Relaxed point defects in Ag2InGaTe2Se2 (C2)

Each is one defect in a periodic cell, named by the atoms that it adds and removes. Nearby atoms may have rearranged, and its site needn't be the most stable one. Unless it was free, the lattice is the bulk crystal's, which may come from another functional.

Ag in place of one Ga atom (Ag13Ga5In6Se12Te12, charge -1, atomic moments summing to 0.7 μB), relaxed in r2SCAN+rVV10:
48
Lattice="8.9067 5.9254 4.4916 8.9067 -5.9254 4.4916 8.6755 0 -8.7232" pbc="T T T"
Se 10.962 -1.558 -4.409
Ag 13.148 -0.085 -4.353
In 8.819 -0.038 -4.379
Se 15.316 4.428 -4.417
Se 15.408 -1.399 -4.294
Te 17.502 -4.413 -2.132
Te 8.841 1.58 -2.097
Te 13.13 1.583 -2.122
Ga 10.974 3.062 -2.121
Ag 15.412 3.139 -2.055
Te 13.353 -4.464 -1.958
Ag 11.154 -2.837 -2.025
Ag 19.72 -2.809 -2.048
Ag 15.401 -2.662 -2.04
Te 17.705 1.581 -2
Ga 19.851 3.055 -1.979
Se 6.606 -1.455 -0.114
Se 10.941 4.402 -0.077
In 4.429 0.007 0.037
Ag 8.869 -0.124 0.062
Se 15.402 -1.409 0.216
Ag 17.623 -0.095 0.192
In 13.308 0.045 0.198
Ag 13.199 5.685 0.158
Se 11.133 -1.466 0.292
Se 19.856 -1.534 0.333
In 22.016 -0.039 0.252
Se 15.531 4.426 0.317
Ag 6.689 -2.753 2.202
Te 8.83 1.684 2.166
Te 8.954 -4.351 2.349
Te 13.215 -4.344 2.256
Ga 11.073 -2.83 2.304
Te 4.497 1.677 2.254
Te 17.701 1.667 2.325
Ga 6.66 3.13 2.261
Ga 15.517 3.125 2.349
Ag 11.095 3.229 2.336
Ag 15.461 -2.753 2.451
Te 13.361 1.674 2.451
Se 11.012 -1.482 4.336
In 8.829 0.032 4.392
Ag 13.239 -0.131 4.536
In 17.729 0.014 4.549
Ag 8.927 5.729 4.476
Se 15.553 -1.433 4.746
Se 11.204 4.42 4.725
Te 13.326 1.575 6.707

Ag in place of one In atom (Ag13Ga6In5Se12Te12, charge -2), relaxed in r2SCAN+rVV10:
48
Lattice="8.9067 5.9254 4.4916 8.9067 -5.9254 4.4916 8.6755 0 -8.7232" pbc="T T T"
Te 13.226 1.627 -6.392
Se 10.911 -1.449 -4.424
Se 15.314 4.438 -4.433
Ag 13.187 -0.158 -4.272
In 8.745 0.018 -4.338
Ag 17.562 -0.058 -4.229
Se 15.396 -1.493 -4.071
Te 17.522 -4.298 -2.09
Ag 10.989 -2.756 -2.083
Ga 15.338 -2.81 -2.121
Ag 19.835 -2.767 -2.098
Te 8.868 1.602 -2.051
Te 13.15 1.63 -2.127
Ga 10.993 3.109 -2.114
Ag 15.455 3.172 -2.051
Te 13.244 -4.37 -2.008
Te 17.687 1.608 -2.046
Ga 19.746 3.079 -1.954
Se 10.983 4.434 -0.064
Se 6.598 -1.494 -0.049
Se 15.393 -1.491 -0.025
Ag 17.643 -0.075 0.088
In 4.426 -0.001 0.087
In 13.24 0.005 0.127
Ag 13.241 5.755 0.125
Ag 8.828 -0.069 0.151
In 22.062 -0.009 0.177
Se 11.1 -1.498 0.299
Se 19.894 -1.497 0.335
Se 15.512 4.434 0.353
Ga 6.742 3.072 2.226
Te 13.247 -4.369 2.279
Te 8.972 -4.299 2.342
Ag 15.489 -2.75 2.347
Te 8.809 1.595 2.313
Te 17.622 1.597 2.314
Ag 11.018 3.176 2.332
Ag 6.627 -2.788 2.352
Ga 11.135 -2.807 2.385
Te 13.341 1.64 2.389
Ga 15.486 3.111 2.389
Se 11.085 -1.473 4.332
Ag 13.294 -0.157 4.489
Ag 8.897 5.792 4.475
In 17.74 0.01 4.584
Se 15.582 -1.457 4.709
Se 11.183 4.442 4.722
Te 13.255 1.601 6.658

Ag in place of one In atom (Ag13Ga6In5Se12Te12, charge -1, atomic moments summing to 0.7 μB), relaxed in r2SCAN+rVV10:
48
Lattice="8.9067 5.9254 4.4916 8.9067 -5.9254 4.4916 8.6755 0 -8.7232" pbc="T T T"
Te 13.228 1.609 -6.396
Se 10.89 -1.472 -4.444
Se 15.318 4.437 -4.425
Ag 13.163 -0.177 -4.275
In 8.742 0.031 -4.338
Se 15.382 -1.491 -4.043
Te 17.53 -4.298 -2.094
Ga 15.343 -2.827 -2.091
Ag 19.843 -2.786 -2.077
Ag 10.997 -2.749 -2.077
Te 13.139 1.612 -2.141
Te 17.67 1.602 -2.105
Ga 10.99 3.11 -2.112
Te 13.242 -4.368 -2.001
Te 8.859 1.608 -2.036
Ga 19.771 3.092 -1.99
Ag 15.431 3.175 -2.037
Se 6.595 -1.506 -0.057
Se 10.992 4.438 -0.063
Se 15.401 -1.483 -0.022
Ag 17.647 -0.066 0.068
In 4.432 0.001 0.077
In 13.246 0.011 0.131
Ag 13.247 5.765 0.136
Ag 8.837 -0.078 0.164
In 22.06 -0.01 0.188
Se 11.103 -1.492 0.309
Se 19.894 -1.499 0.337
Se 15.51 4.431 0.332
Ga 6.718 3.084 2.236
Te 13.234 -4.354 2.28
Te 8.96 -4.293 2.344
Ag 15.477 -2.751 2.349
Te 8.811 1.613 2.35
Te 17.636 1.599 2.286
Ag 11.029 3.177 2.32
Ag 6.626 -2.768 2.364
Ga 11.117 -2.792 2.391
Te 13.343 1.639 2.392
Ga 15.487 3.103 2.379
Se 11.111 -1.47 4.37
Ag 8.879 -0.108 4.468
Ag 13.32 -0.15 4.495
Ag 8.895 5.796 4.475
In 17.749 0.013 4.576
Se 15.594 -1.464 4.709
Se 11.179 4.45 4.699
Te 13.267 1.605 6.664

Ga in place of one Se atom (Ag12Ga7In6Se11Te12, charge +1), loosely relaxed in r2SCAN+rVV10:
48
Lattice="8.9067 5.9254 4.4916 8.9067 -5.9254 4.4916 8.6755 0 -8.7232" pbc="T T T"
Te 13.181 1.59 -6.387
In 8.752 0.013 -4.371
Se 10.902 -1.506 -4.338
Ag 13.208 -0.155 -4.277
Se 15.339 4.335 -4.302
Se 15.5 -1.507 -4.141
Te 17.718 -4.572 -2.297
Ga 15.776 -2.893 -2.166
Te 8.683 1.87 -2.241
Ga 11.025 3.088 -2.058
Te 13.404 -4.116 -2.005
Ag 10.888 -2.861 -2.002
Ag 19.779 -2.769 -2.001
Te 13.005 1.392 -1.98
Te 17.599 1.582 -2.002
Te 21.939 1.592 -1.992
Ag 15.186 3.021 -1.96
Ga 19.792 3.08 -1.889
Ga 15.525 -1.575 -0.057
Se 6.687 -1.393 -0.148
Ag 8.899 0.068 -0.117
Se 11.044 4.516 -0.082
In 4.474 0.029 0.041
Ag 13.304 5.874 -0.02
Ag 17.849 -0.169 0.092
Se 11.039 -1.471 0.314
In 22.207 0.062 0.305
Se 15.505 4.448 0.294
Se 20.071 -1.511 0.387
In 13.312 -0.079 0.464
Te 13.155 -4.283 2.226
Ag 6.588 -2.724 2.153
Te 8.8 1.637 2.184
Te 8.864 -4.327 2.347
Ga 10.973 -2.815 2.324
Te 17.517 1.493 2.26
Ga 6.627 3.072 2.33
Ga 15.446 3.148 2.336
Ag 10.921 3.348 2.3
Ag 15.283 -2.536 2.376
Te 13.232 1.807 2.483
Ag 8.98 5.504 4.214
Se 11.098 -1.479 4.365
In 8.945 0.004 4.417
Ag 13.322 -0.065 4.489
In 17.74 -0.017 4.587
Se 15.559 -1.459 4.82
Se 11.289 4.377 4.769

Ga in place of one Se atom (Ag12Ga7In6Se11Te12, charge +3), loosely relaxed in r2SCAN+rVV10:
48
Lattice="8.9067 5.9254 4.4916 8.9067 -5.9254 4.4916 8.6755 0 -8.7232" pbc="T T T"
Ag 8.599 -0.003 -8.563
Te 13.287 1.553 -6.378
Se 10.809 -1.483 -4.557
In 8.63 -0.089 -4.351
Se 15.326 -1.387 -4.287
Se 15.316 4.482 -4.341
Ag 12.972 -0.129 -4.219
Ga 15.443 -3.239 -2.856
Ag 11.01 -2.771 -2.296
Ag 20.105 -2.695 -2.269
Te 8.959 1.549 -2.076
Te 13.172 1.584 -2.086
Ga 11.078 3.145 -2.129
Ga 19.794 3.094 -2.097
Ag 15.428 3.153 -2.077
Te 13.284 -4.303 -2.022
Te 17.664 1.561 -1.984
Te 17.671 -4.089 -1.928
Se 6.511 -1.429 -0.209
Se 10.965 4.431 -0.073
In 4.361 0.061 0
Ag 13.164 5.796 0.12
Se 10.93 -1.587 0.161
Se 19.974 -1.593 0.25
Ag 8.713 -0.125 0.207
In 22.046 0.022 0.153
Ag 18.02 0.05 0.244
In 12.449 0.456 0.311
Se 15.388 4.416 0.253
Ga 16.631 -2.143 0.524
Ag 6.739 -2.703 2.079
Te 13.212 -4.244 2.194
Te 8.871 1.715 2.229
Ga 11.02 -2.824 2.259
Ga 15.447 3.121 2.282
Te 8.93 -4.347 2.394
Te 17.613 1.642 2.375
Ga 6.691 3.128 2.35
Ag 11.192 3.226 2.35
Te 13.377 1.554 2.587
Ag 15.533 -3.006 2.82
Se 10.992 -1.445 4.237
In 8.871 0.043 4.425
In 17.715 -0.001 4.614
Ag 13.197 -0.22 4.737
Se 11.074 4.542 4.667
Se 15.531 -1.421 4.849
Te 13.325 1.695 6.682

Ga in place of one Se atom (Ag12Ga7In6Se11Te12, charge -1), relaxed in r2SCAN+rVV10:
48
Lattice="8.9067 5.9254 4.4916 8.9067 -5.9254 4.4916 8.6755 0 -8.7232" pbc="T T T"
Te 13.152 1.606 -6.451
Se 10.9 -1.5 -4.423
In 8.75 0.014 -4.388
Ag 13.164 -0.086 -4.276
Se 15.29 4.377 -4.319
Se 15.435 -1.481 -4.234
Te 17.459 -4.415 -2.193
Te 13.348 -4.165 -2.061
Ag 19.695 -2.873 -2.085
Te 8.837 1.563 -2.06
Ga 11.017 3.012 -2.066
Ag 10.964 -2.804 -2.014
Ga 15.51 -2.507 -1.992
Te 13.075 1.449 -1.992
Te 21.921 1.539 -2.031
Ag 15.297 3.053 -1.977
Ga 19.8 3.066 -1.951
Te 17.644 1.536 -1.94
Se 6.469 -1.547 -0.136
Se 10.988 4.491 -0.113
In 4.364 0.007 -0.004
Ag 8.606 -0.102 0.12
In 13.323 -0.455 0.157
Ag 17.913 -0.168 0.22
Ga 15.746 -1.557 0.318
Se 20.023 -1.643 0.349
Se 10.863 -1.467 0.304
In 22.078 0.007 0.295
Se 15.474 4.47 0.295
Te 13.204 -4.265 2.216
Ag 6.635 -2.841 2.202
Te 13.248 1.618 2.227
Te 8.773 1.679 2.216
Ag 11.044 3.234 2.234
Ga 10.983 -2.827 2.278
Te 17.559 1.631 2.289
Ga 6.598 3.113 2.331
Ga 15.354 3.079 2.284
Te 8.915 -4.406 2.364
Ag 15.486 -2.737 2.569
Se 11.037 -1.491 4.329
In 8.882 0.013 4.431
Ag 13.232 -0.023 4.401
Ag 8.908 5.641 4.449
Ag 22.141 -0.051 4.483
In 17.706 0 4.524
Se 11.175 4.355 4.699
Se 15.507 -1.406 4.834

Ga in place of one Se atom (Ag12Ga7In6Se11Te12, charge +2, atomic moments summing to 0.6 μB), loosely relaxed in r2SCAN+rVV10:
48
Lattice="8.9067 5.9254 4.4916 8.9067 -5.9254 4.4916 8.6755 0 -8.7232" pbc="T T T"
Te 13.294 1.549 -6.372
Se 10.828 -1.515 -4.497
In 8.691 -0.019 -4.415
Se 15.344 4.413 -4.353
Se 15.366 -1.475 -4.173
Ag 13.043 -0.191 -4.242
Ag 17.559 5.78 -4.198
Ag 11.041 -2.881 -2.243
Ga 15.498 -2.793 -2.178
Ga 11.011 3.152 -2.171
Te 17.696 -4.256 -2.125
Ag 20.049 -2.723 -2.136
Te 8.884 1.611 -2.136
Te 13.105 1.578 -2.109
Te 13.367 -4.294 -1.965
Te 17.646 1.56 -2.009
Ag 15.379 3.135 -2.04
Ga 19.801 3.077 -2.041
Se 6.58 -1.456 -0.174
Se 10.939 4.397 -0.075
In 4.432 0.043 0.01
Ag 8.804 -0.089 0.071
Ag 13.125 5.774 0.125
Ga 16.027 -1.792 0.222
Se 10.97 -1.616 0.179
Ag 17.93 -0.039 0.174
In 22.167 0.073 0.228
Se 20.041 -1.492 0.275
In 12.464 0.442 0.292
Se 15.421 4.467 0.261
Te 13.228 -4.244 2.217
Ag 6.721 -2.729 2.156
Te 8.893 1.68 2.19
Ga 11.02 -2.842 2.293
Te 17.612 1.596 2.319
Ga 6.707 3.098 2.312
Ga 15.495 3.148 2.275
Ag 11.241 3.181 2.347
Te 8.928 -4.365 2.366
Ag 15.527 -2.793 2.566
Te 13.433 1.524 2.583
Se 10.958 -1.486 4.287
In 8.825 0.026 4.395
In 17.7 -0.016 4.583
Se 11.162 4.479 4.674
Se 15.515 -1.447 4.815
Ag 13.143 -0.24 4.781
Te 13.327 1.678 6.701

Ga in place of one Se atom (Ag12Ga7In6Se11Te12, charge -2, atomic moments summing to 0.5 μB), loosely relaxed in r2SCAN+rVV10:
48
Lattice="8.9067 5.9254 4.4916 8.9067 -5.9254 4.4916 8.6755 0 -8.7232" pbc="T T T"
Se 10.905 -1.512 -4.432
In 8.76 0.015 -4.378
Ag 13.184 -0.113 -4.268
Se 15.284 4.381 -4.348
Se 15.408 -1.568 -4.179
In 17.502 -0.036 -4.232
Te 17.506 -4.458 -2.213
Te 13.306 -4.292 -2.084
Ag 19.74 -2.883 -2.107
Ga 10.985 3.04 -2.119
Ag 11.066 -2.693 -1.975
Te 8.849 1.536 -2.038
Te 13.063 1.524 -2.042
Te 21.904 1.536 -2.035
Ga 19.742 3.035 -1.968
Ag 15.322 3.072 -1.988
Ga 15.465 -2.686 -1.937
Te 17.616 1.485 -1.879
Se 6.458 -1.512 -0.115
In 4.305 0.011 -0.05
Se 10.948 4.478 -0.123
In 13.43 -0.33 0.127
Ag 8.632 -0.13 0.144
Ag 13.199 5.861 0.076
Ga 15.71 -1.582 0.21
In 22.017 -0.054 0.243
Se 19.914 -1.608 0.304
Se 10.946 -1.383 0.335
Ag 17.756 -0.143 0.342
Se 15.477 4.478 0.307
Te 13.278 -4.212 2.228
Ag 6.619 -2.844 2.203
Ag 11.027 3.215 2.219
Ga 11.037 -2.81 2.253
Te 4.503 1.579 2.265
Te 8.768 1.637 2.263
Te 13.283 1.656 2.252
Ga 6.607 3.108 2.31
Ga 15.397 3.105 2.317
Te 8.943 -4.372 2.351
Te 17.639 1.736 2.352
Ag 15.57 -2.657 2.485
Se 11.028 -1.487 4.327
Ag 13.221 -0.022 4.399
Ag 8.909 5.63 4.394
In 17.689 0.021 4.522
Se 11.158 4.322 4.688
Se 15.509 -1.413 4.81

Ga in place of one Te atom (Ag12Ga7In6Se12Te11, charge +1), relaxed in r2SCAN+rVV10:
48
Lattice="8.9067 5.9254 4.4916 8.9067 -5.9254 4.4916 8.6755 0 -8.7232" pbc="T T T"
Te 13.154 1.651 -6.421
In 8.916 -0.088 -4.626
Se 10.952 -1.707 -4.335
Ag 12.939 -0.069 -4.293
Se 15.335 4.44 -4.319
Se 15.32 -1.27 -4.222
Ga 15.598 -2.666 -2.292
Te 8.866 1.53 -2.26
Ga 17.573 -4.238 -2.181
Te 13.121 1.618 -2.118
Ga 10.945 3.063 -2.056
Te 13.527 -4.326 -2.03
Ag 19.815 -2.652 -2.014
Te 17.695 1.594 -1.956
Ag 11.128 -2.904 -1.896
Ga 19.877 3.009 -1.944
Ag 15.397 3.15 -1.914
Se 6.59 -1.481 -0.08
Se 15.392 -1.547 -0.082
Ag 8.815 -0.089 -0.022
In 4.469 0.044 0.019
Se 10.964 4.427 -0.022
In 13.265 -0.01 0.12
Ag 13.204 5.755 0.07
Ag 17.567 -0.125 0.218
In 22.037 -0.011 0.227
Se 11.072 -1.467 0.335
Se 19.857 -1.506 0.379
Se 15.539 4.515 0.357
Te 8.813 1.671 2.15
Te 13.219 -4.315 2.236
Ga 11.064 -2.856 2.328
Ag 15.54 -2.791 2.334
Ag 6.605 -2.714 2.28
Ga 15.518 3.122 2.345
Ga 6.656 3.152 2.316
Te 13.365 1.608 2.397
Te 17.668 1.602 2.38
Ag 11.104 3.222 2.421
Te 8.888 -4.301 2.451
Se 10.946 -1.517 4.387
In 8.855 0.112 4.427
Ag 13.239 -0.205 4.491
Ag 8.974 5.724 4.491
In 17.69 -0.02 4.633
Se 15.541 -1.514 4.727
Se 11.21 4.47 4.805
Te 13.337 1.528 6.647

Ga in place of one Te atom (Ag12Ga7In6Se12Te11, charge +3), relaxed in r2SCAN+rVV10:
48
Lattice="8.9067 5.9254 4.4916 8.9067 -5.9254 4.4916 8.6755 0 -8.7232" pbc="T T T"
Te 13.263 1.613 -6.406
Se 11.048 -1.658 -4.37
Se 15.414 4.556 -4.437
Se 15.394 -1.431 -4.206
Ag 13.087 -0.04 -4.246
In 8.86 -0.504 -3.738
Ga 17.77 -3.55 -3.249
Te 8.799 1.782 -2.269
Ga 15.15 -2.551 -2.117
Te 13.202 1.661 -2.117
Ga 11.058 3.102 -2.13
Ag 15.438 3.259 -2.14
Ag 11.18 -2.947 -1.96
Ag 20.221 -2.437 -2.009
Ga 19.787 3.073 -2.016
Te 13.498 -4.489 -1.921
Te 17.645 1.63 -1.947
Ag 8.816 -0.015 -0.175
Se 6.6 -1.428 -0.127
Se 15.4 -1.423 -0.038
In 4.447 0.05 0.018
Se 10.96 4.337 -0.02
Se 11.069 -1.41 0.208
Ag 17.643 -0.093 0.187
In 22.1 0.049 0.17
In 13.219 0.091 0.155
Ag 13.183 5.625 0.248
Se 19.924 -1.412 0.372
Se 15.483 4.295 0.384
Te 8.857 1.633 2.108
Te 13.173 -4.314 2.227
Te 8.849 -4.217 2.221
Ga 11.049 -2.834 2.155
Ag 6.514 -2.726 2.167
Ag 15.338 -2.673 2.349
Ga 6.727 3.13 2.284
Te 17.675 1.597 2.362
Te 13.3 1.503 2.537
Ga 15.442 2.98 2.453
Ag 11.11 3.209 2.474
Se 10.785 -1.621 4.335
In 8.813 0.196 4.439
In 17.711 -0.111 4.529
Ag 13.132 -0.358 4.622
Se 15.523 -1.503 4.729
Se 11.136 4.562 4.767
Te 13.244 1.579 6.602
Ag 17.902 -0.009 8.797

Ga in place of one Te atom (Ag12Ga7In6Se12Te11, charge -1), relaxed in r2SCAN+rVV10:
48
Lattice="8.9067 5.9254 4.4916 8.9067 -5.9254 4.4916 8.6755 0 -8.7232" pbc="T T T"
Te 13.247 1.641 -6.352
In 8.598 0.117 -4.895
Se 10.782 -1.505 -4.435
In 17.418 0.048 -4.278
Se 15.393 4.497 -4.339
Ag 12.973 -0.153 -4.245
Se 15.293 -1.407 -4.063
Ga 17.927 -4.14 -2.496
Te 8.854 1.535 -2.31
Ag 19.984 -2.628 -2.19
Ga 15.743 -2.953 -2.089
Ag 11.079 -2.764 -2.103
Te 13.106 1.64 -2.124
Ga 10.906 3.074 -2.132
Te 13.368 -4.291 -2.005
Te 17.688 1.6 -1.975
Te 21.998 1.584 -1.997
Ga 19.849 3.066 -1.908
Ag 15.397 3.176 -1.935
Se 6.584 -1.451 -0.081
Ag 8.822 -0.043 -0.07
Se 10.914 4.446 -0.087
Se 15.378 -1.529 -0.008
In 13.276 -0.004 0.113
In 4.44 0.06 0.074
Ag 13.158 5.799 0.102
Ag 17.576 -0.122 0.199
Se 19.884 -1.51 0.293
Se 11.069 -1.45 0.257
In 22.05 0 0.285
Se 15.427 4.488 0.375
Te 8.823 1.646 2.172
Te 13.189 -4.293 2.283
Ga 11.054 -2.782 2.286
Ag 6.603 -2.638 2.317
Te 17.641 1.66 2.332
Ga 15.465 3.132 2.348
Ga 6.705 3.162 2.318
Ag 11.101 3.207 2.296
Te 8.887 -4.259 2.37
Ag 15.533 -2.782 2.357
Te 13.351 1.602 2.404
Se 10.991 -1.345 4.256
Ag 9.087 5.739 4.392
Ag 13.285 -0.112 4.563
In 17.676 0.029 4.568
Se 15.542 -1.485 4.743
Se 11.265 4.38 4.738

Ga in place of one Te atom (Ag12Ga7In6Se12Te11, charge -3), loosely relaxed in r2SCAN+rVV10:
48
Lattice="8.9067 5.9254 4.4916 8.9067 -5.9254 4.4916 8.6755 0 -8.7232" pbc="T T T"
In 8.876 0.402 -5.157
Se 10.898 -1.413 -4.526
Se 15.203 4.303 -4.414
Ag 13.111 -0.046 -4.345
Se 15.361 -1.37 -4.1
Ag 17.343 5.572 -3.645
Ga 17.772 -3.964 -2.791
Te 8.952 1.505 -2.289
Ag 10.871 -2.712 -2.188
Te 13.24 -4.163 -2.067
Ga 15.673 -3 -2.087
Te 13.16 1.628 -2.101
Te 17.759 1.617 -2.028
Ga 10.955 3.085 -2.016
Ga 19.93 3.109 -1.976
Ag 15.452 3.21 -1.844
Ag 19.638 -2.946 -1.575
Se 6.534 -1.526 -0.063
Ag 8.766 -0.096 -0.075
Se 10.983 4.532 -0.058
Se 15.329 -1.542 0.013
In 4.381 -0.004 0.01
Ag 13.295 5.831 -0.032
Ag 17.525 -0.15 0.102
In 13.219 -0.037 0.134
Se 11.026 -1.522 0.289
In 22.076 0.041 0.28
Se 15.617 4.66 0.348
Se 19.894 -1.394 0.492
Te 8.807 1.621 2.148
Te 13.244 -4.315 2.235
Te 4.497 1.679 2.217
Ga 6.651 3.109 2.18
Te 17.519 1.653 2.25
Ag 11.034 3.24 2.266
Ga 15.41 3.231 2.252
Ag 6.815 -2.79 2.374
Ga 11.061 -2.835 2.353
Ag 15.618 -2.822 2.365
Te 13.308 1.661 2.359
Te 9.02 -4.498 2.608
Se 11.091 -1.455 4.351
In 8.883 -0.012 4.416
Ag 13.326 -0.116 4.465
In 17.747 0.171 4.607
Se 15.625 -1.442 4.668
Se 11.146 4.415 4.69
Te 13.391 1.579 6.674

Ga in place of one Te atom (Ag12Ga7In6Se12Te11, charge +2, atomic moments summing to 0.6 μB), relaxed in r2SCAN+rVV10:
48
Lattice="8.9067 5.9254 4.4916 8.9067 -5.9254 4.4916 8.6755 0 -8.7232" pbc="T T T"
Te 13.248 1.627 -6.409
Se 10.98 -1.687 -4.39
Se 15.436 4.548 -4.438
Se 15.244 -1.331 -4.217
Ag 12.942 -0.01 -4.233
In 8.806 -0.502 -3.783
Ga 17.991 -3.747 -2.928
Te 8.787 1.774 -2.289
Ga 15.636 -2.686 -2.217
Te 13.169 1.667 -2.095
Ga 11.038 3.127 -2.132
Ag 15.443 3.213 -2.147
Te 13.596 -4.367 -1.977
Ag 20.223 -2.403 -2.017
Te 17.651 1.578 -1.981
Ga 19.794 3.015 -2.038
Ag 11.238 -2.916 -1.94
Ag 8.795 -0.012 -0.172
Se 15.415 -1.474 -0.07
Se 6.583 -1.431 -0.134
Ag 0.149 -0.01 -0.099
In 4.425 0.048 0.019
Se 10.936 4.396 -0.048
In 13.262 0.017 0.133
Ag 13.159 5.735 0.116
Se 11.05 -1.413 0.247
Ag 17.584 -0.074 0.226
In 22.129 0.063 0.231
Se 19.92 -1.375 0.377
Se 15.421 4.311 0.367
Te 8.858 1.664 2.089
Te 13.149 -4.314 2.227
Ga 11.003 -2.849 2.195
Ag 6.543 -2.646 2.212
Te 8.812 -4.248 2.278
Ag 15.326 -2.653 2.33
Ga 6.72 3.152 2.265
Te 17.697 1.649 2.365
Ga 15.432 2.984 2.435
Ag 11.165 3.179 2.382
Te 13.325 1.456 2.52
Se 10.714 -1.609 4.343
In 8.693 0.154 4.38
In 17.667 -0.061 4.543
Se 15.478 -1.474 4.714
Ag 13.029 -0.356 4.68
Se 11.174 4.471 4.726
Te 13.29 1.578 6.634

Ga in place of one Te atom (Ag12Ga7In6Se12Te11, charge -2, atomic moments summing to 0.5 μB), relaxed in r2SCAN+rVV10:
48
Lattice="8.9067 5.9254 4.4916 8.9067 -5.9254 4.4916 8.6755 0 -8.7232" pbc="T T T"
Ag 8.702 -0.159 -8.34
Te 13.238 1.629 -6.393
In 8.628 0.12 -5.058
Se 10.791 -1.503 -4.494
Se 15.339 4.451 -4.383
Ag 12.975 -0.141 -4.259
Se 15.309 -1.392 -4.097
Ga 17.879 -3.955 -2.457
Te 8.899 1.505 -2.365
Ga 15.685 -2.943 -2.091
Ag 11.003 -2.739 -2.125
Ag 19.952 -2.637 -2.062
Te 13.115 1.624 -2.117
Ga 10.915 3.08 -2.126
Te 13.312 -4.238 -2.013
Te 17.726 1.583 -2.006
Ga 19.893 3.061 -1.966
Ag 15.426 3.164 -1.969
Se 6.571 -1.485 -0.085
Ag 8.783 -0.024 -0.099
Se 10.926 4.474 -0.103
Se 15.331 -1.518 0.004
In 4.41 0.019 0.057
In 13.225 -0.012 0.135
Ag 13.176 5.827 0.084
Ag 17.538 -0.133 0.178
Se 11.026 -1.475 0.274
Se 19.896 -1.445 0.347
In 22.063 0.02 0.293
Se 15.446 4.503 0.338
Te 8.831 1.644 2.155
Te 13.221 -4.292 2.283
Ga 11.046 -2.812 2.313
Ag 15.595 -2.803 2.344
Ag 6.754 -2.716 2.318
Te 17.601 1.65 2.318
Ga 6.686 3.131 2.274
Ga 15.446 3.148 2.311
Ag 11.095 3.226 2.257
Te 13.334 1.617 2.404
Te 8.965 -4.41 2.509
Se 11.055 -1.354 4.265
In 8.796 0.017 4.416
Ag 13.342 -0.106 4.553
In 17.693 0.075 4.608
Se 15.579 -1.495 4.707
Se 11.205 4.385 4.7
Te 13.377 1.592 6.718

Ga in place of one Ag atom (Ag11Ga7In6Se12Te12, charge +2), loosely relaxed in r2SCAN+rVV10:
48
Lattice="8.9067 5.9254 4.4916 8.9067 -5.9254 4.4916 8.6755 0 -8.7232" pbc="T T T"
Te 13.251 1.651 -6.353
Se 10.937 -1.497 -4.446
Se 15.496 4.563 -4.399
In 8.747 -0.098 -4.265
Ag 13.179 -0.15 -4.28
Ga 17.576 5.922 -4.232
Se 15.439 -1.497 -4.123
Te 17.551 -4.381 -2.097
Ag 11.009 -2.755 -2.07
Ga 15.355 -2.796 -2.097
Te 8.853 1.625 -2.102
Te 13.16 1.594 -2.141
Ga 11.017 3.074 -2.116
Ag 15.388 3.197 -2.061
Te 13.274 -4.329 -1.988
Ag 19.837 -2.789 -2.01
Ga 19.728 3.093 -1.974
Te 17.633 1.589 -1.943
Se 6.524 -1.5 -0.06
Se 10.998 4.406 -0.066
Se 15.432 -1.497 -0.036
Ag 8.777 -0.143 0.018
In 13.242 -0.015 0.125
In 4.437 0.097 0.06
Ag 13.23 5.748 0.117
Ag 17.685 -0.141 0.213
In 22.041 0.101 0.184
Se 11.055 -1.493 0.31
Se 19.965 -1.501 0.339
Se 15.484 4.403 0.342
Te 13.218 -4.328 2.244
Te 8.864 1.588 2.196
Ga 6.756 3.092 2.232
Ag 6.65 -2.796 2.279
Ag 15.473 -2.754 2.338
Ag 11.085 3.207 2.327
Te 8.95 -4.383 2.365
Ga 11.124 -2.796 2.358
Te 13.329 1.601 2.398
Te 17.641 1.624 2.355
Ga 15.461 3.073 2.381
Se 11.044 -1.5 4.395
Ag 13.281 -0.153 4.502
In 17.729 -0.094 4.51
In 8.901 0.021 4.483
Se 15.547 -1.491 4.722
Se 10.993 4.555 4.679
Te 13.25 1.652 6.603

In in place of one Se atom (Ag12Ga6In7Se11Te12, charge +1), relaxed in r2SCAN+rVV10:
48
Lattice="8.9067 5.9254 4.4916 8.9067 -5.9254 4.4916 8.6755 0 -8.7232" pbc="T T T"
Te 13.137 1.572 -6.375
In 8.731 -0.002 -4.397
Se 10.89 -1.496 -4.325
Ag 13.208 -0.174 -4.258
Se 15.359 4.349 -4.295
Se 15.473 -1.533 -4.156
Te 17.661 -4.671 -2.367
Te 8.667 1.853 -2.256
Ga 15.727 -2.966 -2.214
Ag 19.703 -2.864 -2.06
Ga 10.991 3.106 -2.063
Te 13.342 -4.148 -2.042
Ag 10.844 -2.844 -1.993
Te 12.955 1.395 -1.982
Te 17.561 1.609 -2.011
Te 21.903 1.572 -1.996
Ag 15.137 3.033 -1.964
Ga 19.766 3.068 -1.849
Se 6.658 -1.414 -0.145
Ag 8.866 0.039 -0.125
Se 11.015 4.543 -0.101
Ag 13.335 5.844 -0.05
In 15.645 -1.661 0.104
In 4.452 0.004 0.059
Ag 18.067 -0.019 0.104
Se 20.072 -1.583 0.328
Se 10.99 -1.484 0.306
In 22.186 0.019 0.271
Se 15.498 4.419 0.304
In 13.267 -0.097 0.455
Te 13.051 -4.372 2.221
Ag 6.548 -2.749 2.151
Te 8.73 1.61 2.174
Ga 10.924 -2.818 2.324
Te 17.468 1.51 2.283
Ag 10.813 3.358 2.266
Te 8.82 -4.345 2.363
Te 13.147 1.825 2.445
Ga 6.574 3.065 2.373
Ga 15.37 3.13 2.355
Ag 15.184 -2.786 2.73
Ag 9.082 5.404 4.121
Se 11.067 -1.488 4.364
In 8.915 -0.004 4.422
Ag 13.258 -0.027 4.453
In 17.703 -0.012 4.588
Se 11.328 4.286 4.774
Se 15.494 -1.401 4.906
